Relaxed surfaces of C2B5N5 (P3m1)

Miller indices refer to the conventional cell with roughly a = 2.5 Å, c = 12.5 Å. A slab's termination, or an adsorbate's site, needn't be the most stable one. Unless it was free, the lattice is the bulk crystal's, which may come from another functional.

A (0001) slab (5 B, 2 C and 5 N atoms), relaxed in r2SCAN with the first 4 atoms held:
12
Lattice="2.5462 0 0 -1.2731 2.2051 0 0 0 24.16" pbc="T T F"
B 0 1.47 10.794
N 1.273 0.735 11.325
B 1.273 0.735 12.874
N 0 0 13.407
N 0 0 5.323
B 1.273 0.735 5.325
C 0 0 8.799
C 0 1.47 8.966
B 0 0 15.178
N 0 1.47 15.465
N 1.273 0.735 18.375
B 0 1.47 18.354

A (11-20) slab (40 B, 16 C and 40 N atoms), relaxed in r2SCAN:
96
Lattice="4.4101 0 0 0 12.5305 0 0 0 22.0916" pbc="T T F"
N 2.843 2.733 6.58
N 4.34 4.813 6.574
N 1.417 6.894 6.574
N 2.902 8.977 6.583
N 4.384 11.05 6.629
C 1.358 0.543 6.732
B 1.573 2.089 6.845
B 3.059 4.148 6.791
B 0.136 6.227 6.785
B 1.622 8.308 6.788
B 3.102 10.393 6.8
C 0.115 12.462 6.801
C 3.633 0.536 7.819
B 3.643 2.16 7.808
N 0.678 2.729 7.835
B 0.715 4.259 7.807
N 2.17 4.794 7.826
B 2.202 6.33 7.797
N 3.653 6.872 7.824
B 3.685 8.408 7.798
N 0.728 8.946 7.831
B 0.75 10.482 7.809
N 2.205 11.016 7.847
C 2.226 12.52 7.832
C 0.002 0.027 9.144
C 1.464 0.513 9.139
N 2.916 2.7 9.136
B 2.924 4.249 9.148
N 4.391 4.785 9.136
B 4.402 6.331 9.146
N 1.463 6.861 9.135
B 1.473 8.407 9.146
N 2.943 8.939 9.139
N 0.004 11.016 9.141
B 1.453 2.163 9.154
B 2.947 10.485 9.15
C 2.201 0.03 10.41
C 3.666 0.523 10.407
B 3.655 2.165 10.404
N 0.713 2.699 10.406
B 0.715 4.251 10.404
N 2.186 4.782 10.406
B 2.192 6.333 10.404
N 3.664 6.864 10.406
B 3.67 8.413 10.405
N 0.732 8.945 10.406
B 0.733 10.495 10.404
N 2.203 11.017 10.409
C 4.406 0.03 11.681
C 1.461 0.523 11.685
B 1.45 2.165 11.687
N 2.918 2.699 11.686
B 2.92 4.251 11.688
N 4.391 4.782 11.685
B 4.397 6.333 11.688
N 1.459 6.864 11.685
B 1.465 8.413 11.687
N 2.937 8.945 11.686
B 2.938 10.495 11.687
N 4.408 11.017 11.683
C 2.207 0.027 12.947
B 3.659 2.163 12.938
B 0.719 4.249 12.943
B 2.197 6.331 12.945
B 3.678 8.407 12.946
B 0.742 10.485 12.941
C 3.669 0.513 12.953
N 0.711 2.7 12.955
N 2.186 4.785 12.955
N 3.668 6.861 12.957
N 0.738 8.939 12.953
N 2.209 11.016 12.951
N 0 11.016 14.245
C 1.428 0.536 14.273
B 1.438 2.16 14.283
N 2.883 2.729 14.256
B 2.92 4.259 14.285
N 4.375 4.794 14.265
B 4.407 6.33 14.294
N 1.448 6.872 14.268
B 1.479 8.408 14.294
N 2.933 8.946 14.26
B 2.955 10.482 14.283
C 0.021 12.52 14.26
B 3.778 2.089 15.247
B 0.854 4.148 15.301
B 2.341 6.227 15.307
B 3.827 8.308 15.304
B 0.897 10.393 15.291
C 2.32 12.462 15.291
C 3.563 0.543 15.359
N 0.638 2.733 15.511
N 2.135 4.813 15.518
N 3.622 6.894 15.518
N 0.697 8.977 15.509
N 2.179 11.05 15.462

A (0001) slab (5 B, 2 C and 5 N atoms), relaxed in r2SCAN with the first 4 atoms held:
12
Lattice="2.5462 0 0 -1.2731 2.2051 0 0 0 24.1598" pbc="T T F"
B 1.273 0.735 10.801
N 0 0 11.334
B 0 0 12.882
N 0 1.47 13.416
C 0 0 6.726
C 0 1.47 6.894
B 0 1.47 8.73
N 1.273 0.735 9.197
B 0 1.47 15.154
N 1.273 0.735 15.453
N 0 0 18.28
B 1.273 0.735 18.255

A (01-18) slab (40 B, 16 C and 40 N atoms), relaxed in r2SCAN with the first 48 atoms held:
96
Lattice="2.5462 0 0 0 21.638 0 0 0 22.19" pbc="T T F"
N 0 6.352 9.144
N 0 9.954 9.149
C 1.273 1.814 9.186
C 0 2.695 9.215
B 1.273 5.445 9.151
B 1.273 9.046 9.158
B 1.273 12.648 9.164
N 0 13.557 9.155
B 1.273 16.251 9.17
N 0 17.159 9.161
B 1.273 19.854 9.174
N 0 20.756 9.173
B 0 7.243 10.428
N 1.273 8.149 10.421
B 0 10.844 10.435
N 1.273 11.752 10.426
B 0 14.446 10.441
N 1.273 15.354 10.432
B 0 18.048 10.447
N 1.273 18.956 10.438
B 0 0.014 10.45
N 1.273 0.916 10.45
C 0 3.611 10.463
C 1.273 4.492 10.492
B 1.273 1.812 11.727
N 0 2.713 11.727
C 1.273 5.409 11.74
B 1.273 9.04 11.705
N 0 9.947 11.698
B 1.273 12.641 11.712
N 0 13.55 11.703
B 1.273 16.244 11.718
N 0 17.152 11.709
B 1.273 19.846 11.724
N 0 20.754 11.715
C 0 6.29 11.769
B 0 0.006 13.001
N 1.273 0.914 12.991
B 0 3.609 13.004
N 1.273 4.511 13.004
C 0 7.207 13.017
C 1.273 8.088 13.046
B 0 10.838 12.982
N 1.273 11.745 12.975
B 0 14.439 12.989
N 1.273 15.347 12.98
B 0 18.041 12.995
N 1.273 18.95 12.986
N 0 2.736 6.549
N 0 6.295 6.592
N 0 9.9 6.596
N 0 13.503 6.603
N 0 17.073 6.596
B 1.273 2.089 6.772
B 1.273 5.631 6.804
B 1.273 9.233 6.809
B 1.273 12.833 6.815
B 1.273 16.407 6.811
C 0 20.657 6.812
C 1.273 19.996 6.91
C 0 0.113 7.833
B 0 3.662 7.832
N 1.273 4.533 7.838
B 0 7.254 7.816
N 1.273 8.133 7.837
B 0 10.854 7.821
N 1.273 11.736 7.844
B 0 14.449 7.832
B 0 18.009 7.807
N 1.273 18.894 7.843
C 1.273 0.935 7.906
N 1.273 15.331 7.857
B 1.273 1.811 14.333
N 0 2.69 14.307
B 1.273 5.411 14.334
N 0 6.271 14.324
C 1.273 8.966 14.313
B 1.273 12.691 14.331
N 0 13.56 14.288
B 1.273 16.245 14.315
N 0 17.131 14.295
B 1.273 19.845 14.327
N 0 20.729 14.304
C 0 9.799 14.365
B 0 0.186 15.34
B 0 3.787 15.348
C 0 10.903 15.309
B 0 14.642 15.329
B 0 18.22 15.333
B 0 7.359 15.381
N 1.273 0.853 15.55
C 1.273 11.587 15.476
N 1.273 18.891 15.545
N 1.273 4.447 15.557
N 1.273 8.004 15.586
N 1.273 15.31 15.55

A (11-22) slab (45 B, 18 C and 45 N atoms), relaxed in r2SCAN with the first 44 atoms held:
108
Lattice="4.4101 0 0 0 12.7866 0 0 0 24.9228" pbc="T T F"
B 3.675 1.355 10.333
B 1.47 7.726 10.328
N 0.735 1.876 10.439
N 2.94 8.249 10.434
B 0.735 3.393 10.747
B 2.94 9.768 10.743
N 0 10.28 10.847
N 2.205 3.916 10.853
B 2.205 5.433 11.161
C 0 11.8 11.156
N 3.675 5.956 11.268
C 1.47 12.276 11.253
B 1.47 1.102 11.58
B 3.675 7.473 11.576
N 2.94 1.622 11.686
N 0.735 7.995 11.682
B 2.94 3.14 11.994
B 0.735 9.515 11.991
N 0 3.662 12.101
N 2.205 10.027 12.095
B 0 5.179 12.409
C 2.205 11.546 12.404
N 1.47 5.702 12.515
C 3.675 12.023 12.5
B 3.675 0.848 12.828
B 1.47 7.219 12.823
N 0.735 1.369 12.934
N 2.94 7.742 12.93
B 0.735 2.886 13.242
B 2.94 9.261 13.238
N 2.205 3.409 13.348
N 0 9.773 13.342
B 2.205 4.926 13.656
C 0 11.293 13.651
C 1.47 11.769 13.748
N 3.675 5.449 13.763
B 1.47 0.595 14.076
B 3.675 6.966 14.071
N 2.94 1.115 14.181
N 0.735 7.488 14.177
B 2.94 2.633 14.49
B 0.735 9.008 14.486
N 0 3.155 14.596
N 2.205 9.52 14.59
N 2.994 2.629 6.681
B 1.888 1.804 7.037
N 4.401 4.696 7.096
B 3.138 3.988 7.167
C 2.241 0.292 7.512
N 1.438 6.739 7.521
C 3.604 0.283 7.621
B 3.871 1.821 7.625
B 0.169 6.04 7.589
N 0.824 2.379 7.902
N 2.894 8.771 7.944
B 1.622 8.085 8.01
B 0.796 3.895 8.158
N 2.228 4.425 8.301
B 3.088 10.129 8.405
N 4.358 10.793 8.352
B 2.234 5.939 8.586
N 3.676 6.468 8.732
C 4.376 12.261 8.657
C 1.434 12.77 8.757
B 3.687 7.986 9.005
B 1.498 1.605 9.144
N 2.964 2.139 9.237
N 0.721 8.514 9.153
B 0.725 10.046 9.411
B 2.972 3.622 9.508
N 0.025 4.159 9.599
N 2.185 10.551 9.572
B 0.018 5.673 9.911
C 2.2 12.048 9.892
N 1.48 6.202 10.019
C 3.667 12.531 10.015
B 0 4.679 14.892
C 2.219 11.034 14.88
N 1.463 5.201 15.027
C 3.681 11.515 15.027
B 1.456 6.719 15.313
B 3.681 0.325 15.363
N 2.923 7.233 15.43
N 0.725 0.856 15.492
B 2.933 8.728 15.664
B 0.74 2.382 15.801
N 4.396 9.257 15.769
N 2.187 2.914 15.899
B 2.201 4.424 16.225
C 0.028 10.757 16.17
N 3.644 4.959 16.316
C 1.499 11.257 16.27
B 1.648 0.079 16.366
N 2.902 0.655 16.717
B 3.653 6.46 16.657
B 3.093 2.094 16.775
N 0.665 7.02 16.755
B 0.602 8.553 17.014
N 4.365 2.696 17.117
B 0.139 4.13 17.19
N 2 9.029 17.164
C 2.322 10.412 17.19
N 1.409 4.749 17.534
C 3.656 10.452 17.473
B 1.585 6.183 17.618
N 2.855 6.813 17.951
B 2.957 8.26 17.966
N 4.079 9.155 18.063
